Relaxed point defects in SiAsSe (P21/c)

Each is one defect in a periodic cell, named by the atoms that it adds and removes. Nearby atoms may have rearranged, and its site needn't be the most stable one. Unless it was free, the lattice is the bulk crystal's, which may come from another functional.

One Se vacancy (As16Se15Si16), relaxed in r2SCAN+rVV10:
47
Lattice="9.8853 0 0.0581 0 9.8981 0 -0.5268 0 12.1969" pbc="T T T"
Se 3.17 2.127 1.471
Se 8.189 2.155 1.502
Se 6.259 5.049 1.465
Se 1.406 5.213 1.482
As 3.967 7.679 1.61
As 0.795 9.612 1.648
As 8.954 7.789 1.728
As 5.689 9.495 1.678
Si 2.29 3.677 2.91
Si 7.171 3.585 2.961
Si 4.272 0.907 3.105
Si 9.514 1.236 3.123
Si 5.007 6.102 3.059
Si 0.179 6.275 3.119
Si 7.292 8.632 3.238
Si 2.553 8.871 3.158
As 5.479 2.629 4.518
As 0.679 2.841 4.465
As 3.874 4.529 4.47
As 8.816 4.621 4.503
Se 8.188 0.241 4.709
Se 6.347 7.093 4.652
Se 1.581 7.358 4.657
Se 1.177 9.686 7.503
Se 6.066 9.668 7.531
Se 3.004 2.81 7.574
Se 7.947 2.802 7.577
As 0.54 5.327 7.785
As 5.475 5.324 7.831
As 3.715 7.065 7.803
As 8.669 7.072 7.801
Si 2.075 1.276 8.984
Si 7.007 1.267 8.982
Si -0.137 8.698 9.104
Si 4.336 3.741 9.196
Si 9.27 3.745 9.201
Si 4.79 8.689 9.168
Si 2.106 6.216 9.363
Si 7.063 6.23 9.376
As 3.664 0.379 10.545
As 8.598 0.369 10.543
As 0.469 2.155 10.538
As 5.436 2.149 10.574
Se 3.035 4.72 10.815
Se 7.991 4.739 10.83
Se 1.169 7.769 10.753
Se 6.136 7.769 10.789

One Se vacancy (As16Se15Si16, charge +2), relaxed in r2SCAN+rVV10:
47
Lattice="9.8853 0 0.0581 0 9.8981 0 -0.5268 0 12.1969" pbc="T T T"
Se 3.268 2.168 1.405
Se 1.415 5.24 1.371
Se 8.097 2.135 1.533
Se 6.384 5.178 1.487
As 4.033 7.752 1.512
As 8.694 7.744 1.592
As 0.643 9.491 1.598
As 5.727 9.589 1.721
Si 9.542 5.84 2.646
Si 2.285 3.659 2.82
Si 2.443 8.779 2.905
Si 7.183 3.645 3.001
Si 4.516 1.234 3.098
Si 9.462 1.183 3.109
Si 5.017 6.189 3.052
Si 7.225 8.62 3.32
As 0.72 2.787 4.398
As 3.794 4.642 4.38
As 8.879 4.568 4.495
Se 3.092 0.193 4.616
As 5.516 2.857 4.573
Se 6.275 7.108 4.724
Se 8.28 0.138 4.76
Se 3.068 2.791 7.579
Se 8.016 2.794 7.648
Se 1.164 9.683 7.568
Se 6.16 9.664 7.608
As 0.556 5.357 7.818
As 3.758 7.075 7.811
As 5.522 5.333 7.858
As 8.678 7.098 7.872
Si 2.124 1.278 9.005
Si 7.059 1.277 9.065
Si 4.384 3.742 9.205
Si -0.114 8.698 9.189
Si 4.821 8.692 9.194
Si 9.334 3.766 9.255
Si 2.15 6.23 9.371
Si 7.084 6.233 9.432
As 3.694 0.375 10.57
As 8.673 0.4 10.629
As 0.553 2.181 10.584
As 5.455 2.155 10.609
Se 3.07 4.724 10.816
Se 1.227 7.76 10.798
Se 6.134 7.763 10.84
Se 8.023 4.737 10.874

One Se vacancy (As16Se15Si16, charge -2), loosely relaxed in r2SCAN+rVV10:
47
Lattice="9.8853 0 0.0581 0 9.8981 0 -0.5268 0 12.1969" pbc="T T T"
Se 3.198 2.207 1.541
Se 6.314 5.059 1.507
As 4.051 7.793 1.546
Se 8.159 2.168 1.561
As 0.756 9.703 1.582
Se 1.401 5.388 1.666
As 5.755 9.607 1.731
As 9.054 7.731 1.91
Si 2.281 3.781 2.961
Si 5.042 6.193 3.021
Si 2.254 8.466 2.973
Si 9.562 1.282 3.147
Si 7.266 3.648 3.066
Si 4.473 1.164 3.154
Si 7.354 8.668 3.255
Si 0.658 6.721 3.577
As 5.518 2.802 4.541
As 0.682 2.895 4.49
As 8.836 4.63 4.496
As 3.874 4.675 4.46
Se 6.377 7.145 4.649
Se 3.175 9.86 4.615
Se 8.248 0.272 4.749
Se 3.004 2.742 7.538
Se 7.902 2.767 7.489
Se 1.146 9.595 7.489
Se 6.052 9.607 7.531
As 0.531 5.289 7.719
As 5.427 5.287 7.812
As 3.678 7.04 7.799
As 8.641 7.019 7.761
Si 2.064 1.204 8.944
Si 6.991 1.238 8.951
Si 9.246 3.686 9.106
Si -0.182 8.639 9.097
Si 4.291 3.702 9.184
Si 4.784 8.638 9.177
Si 2.059 6.173 9.351
Si 7.038 6.176 9.351
As 3.635 0.33 10.539
As 8.569 0.341 10.518
As 0.451 2.113 10.476
As 5.407 2.101 10.551
Se 2.988 4.677 10.808
Se 7.982 4.655 10.768
Se 1.098 7.7 10.76
Se 6.125 7.7 10.798

One Se vacancy (As16Se15Si16, charge -1, atomic moments summing to 0.5 μB), relaxed in r2SCAN+rVV10:
47
Lattice="9.8853 0 0.0581 0 9.8981 0 -0.5268 0 12.1969" pbc="T T T"
Se 6.294 5.081 1.449
Se 3.207 2.142 1.51
Se 8.187 2.17 1.502
Se 1.42 5.287 1.544
As 3.968 7.723 1.585
As 0.761 9.608 1.602
As 5.689 9.54 1.713
As 8.955 7.719 1.768
Si 2.303 3.716 2.911
Si 7.273 3.672 2.966
Si 5.027 6.148 3.02
Si 4.481 1.124 3.142
Si 9.548 1.25 3.099
Si 2.211 8.397 3.081
Si 7.312 8.632 3.217
Si 0.448 6.526 3.323
As 0.69 2.87 4.449
As 3.891 4.601 4.437
As 5.588 2.782 4.511
As 8.876 4.661 4.461
Se 6.381 7.093 4.628
Se 3.151 9.871 4.638
Se 8.245 0.228 4.696
Se 1.127 9.66 7.516
Se 6.078 9.664 7.527
Se 2.998 2.792 7.551
Se 7.948 2.803 7.552
As 0.536 5.339 7.768
As 5.454 5.327 7.814
As 3.695 7.073 7.787
As 8.653 7.071 7.812
Si 2.069 1.259 8.965
Si 7.01 1.275 8.971
Si -0.166 8.689 9.138
Si 4.311 3.743 9.181
Si 9.268 3.744 9.178
Si 4.788 8.69 9.154
Si 2.093 6.224 9.363
Si 7.039 6.223 9.374
As 3.655 0.373 10.538
As 0.465 2.151 10.521
As 8.576 0.382 10.556
As 5.419 2.15 10.554
Se 3.024 4.726 10.811
Se 7.979 4.722 10.81
Se 1.159 7.763 10.772
Se 6.113 7.76 10.79

One Se vacancy (As16Se15Si16), relaxed in HSE06:
47
Lattice="9.8853 0 0.0581 0 9.8981 0 -0.5268 0 12.1969" pbc="T T T"
Se 3.146 2.111 1.485
Se 8.161 2.147 1.512
Se 6.268 5.059 1.483
Se 1.413 5.231 1.496
As 3.978 7.682 1.628
As 5.68 9.486 1.689
As 0.78 9.608 1.667
As 8.955 7.799 1.759
Si 2.284 3.678 2.903
Si 7.167 3.587 2.967
Si 4.26 0.902 3.099
Si 9.494 1.238 3.118
Si 5.017 6.105 3.07
Si 0.186 6.276 3.129
Si 2.551 8.87 3.154
Si 7.281 8.633 3.25
As 0.668 2.845 4.441
As 3.878 4.518 4.448
As 5.462 2.626 4.49
As 8.823 4.613 4.488
Se 1.587 7.363 4.647
Se 8.17 0.254 4.699
Se 6.362 7.08 4.653
Se 1.198 9.672 7.511
Se 6.085 9.663 7.543
Se 2.995 2.819 7.577
Se 7.93 2.815 7.583
As 0.532 5.332 7.802
As 3.723 7.066 7.823
As 8.675 7.068 7.821
As 5.468 5.334 7.85
Si 2.082 1.275 8.975
Si 7.015 1.268 8.981
Si -0.118 8.694 9.103
Si 4.325 3.743 9.193
Si 9.261 3.743 9.197
Si 4.81 8.689 9.169
Si 2.111 6.213 9.363
Si 7.068 6.228 9.38
As 3.676 0.384 10.525
As 8.614 0.37 10.525
As 0.467 2.146 10.512
As 5.431 2.143 10.551
Se 1.195 7.779 10.74
Se 3.023 4.709 10.806
Se 7.984 4.727 10.819
Se 6.161 7.782 10.778

One Se vacancy (As16Se15Si16, charge -1, atomic moments summing to 0.4 μB), relaxed in HSE06:
47
Lattice="9.8853 0 0.0581 0 9.8981 0 -0.5268 0 12.1969" pbc="T T T"
Se 8.181 2.209 1.502
Se 1.426 5.197 1.489
Se 6.338 5.152 1.483
Se 3.192 2.035 1.572
As 3.962 7.667 1.611
As 0.697 9.525 1.608
As 8.861 7.734 1.743
As 5.589 9.554 1.808
Si 2.32 3.64 2.898
Si 7.213 3.668 2.972
Si 9.491 1.211 3.069
Si 5.005 6.118 3.063
Si 0.172 6.245 3.098
Si 2.465 8.831 3.072
Si 7.23 8.627 3.245
Si 4.148 0.847 3.374
As 0.697 2.796 4.408
As 3.915 4.514 4.425
As 5.583 2.723 4.455
As 8.893 4.598 4.471
Se 1.52 7.35 4.602
Se 8.176 0.234 4.671
Se 6.334 7.076 4.669
Se 1.21 9.674 7.51
Se 6.092 9.672 7.536
Se 3.008 2.824 7.568
Se 7.929 2.835 7.576
As 0.538 5.338 7.806
As 5.474 5.343 7.85
As 3.729 7.073 7.821
As 8.682 7.075 7.822
Si 2.093 1.283 8.97
Si 7.023 1.28 8.972
Si -0.107 8.7 9.104
Si 4.33 3.748 9.189
Si 9.263 3.747 9.196
Si 4.82 8.699 9.165
Si 2.12 6.217 9.366
Si 7.072 6.238 9.385
As 3.681 0.386 10.527
As 8.617 0.376 10.521
As 0.473 2.149 10.51
As 5.436 2.146 10.547
Se 1.203 7.782 10.743
Se 3.033 4.712 10.808
Se 7.99 4.734 10.821
Se 6.163 7.792 10.781

One Se vacancy (As16Se15Si16, charge -2), relaxed in HSE06:
47
Lattice="9.8853 0 0.0581 0 9.8981 0 -0.5268 0 12.1969" pbc="T T T"
Se 1.445 5.109 1.432
Se 8.103 2.243 1.45
Se 6.265 5.288 1.482
As 0.678 9.438 1.645
Se 3.413 1.974 1.699
As 8.834 7.659 1.717
As 5.676 9.563 1.742
As 3.785 7.887 1.828
Si 2.359 3.584 2.866
Si 7.215 3.773 2.907
Si 9.427 1.174 2.979
Si 0.173 6.157 3.036
Si 4.916 6.235 3.083
Si 7.233 8.59 3.21
Si 2.292 9.054 3.423
Si 4.553 0.911 3.551
As 0.704 2.701 4.311
As 8.926 4.52 4.408
As 3.874 4.573 4.412
As 5.688 2.947 4.472
Se 8.136 0.235 4.632
Se 1.417 7.199 4.608
Se 6.325 7.093 4.684
Se 1.197 9.651 7.505
Se 6.09 9.665 7.529
Se 2.994 2.809 7.556
Se 7.942 2.815 7.58
As 0.53 5.313 7.811
As 5.47 5.33 7.841
As 3.727 7.063 7.815
As 8.679 7.056 7.824
Si 2.088 1.262 8.963
Si 7.025 1.262 8.974
Si -0.108 8.68 9.112
Si 4.325 3.73 9.174
Si 9.259 3.728 9.214
Si 4.826 8.686 9.161
Si 2.117 6.203 9.362
Si 7.064 6.226 9.384
As 3.677 0.369 10.525
As 8.615 0.357 10.535
As 0.478 2.126 10.522
As 5.428 2.133 10.542
Se 1.209 7.766 10.748
Se 3.033 4.692 10.797
Se 7.971 4.719 10.827
Se 6.159 7.781 10.787
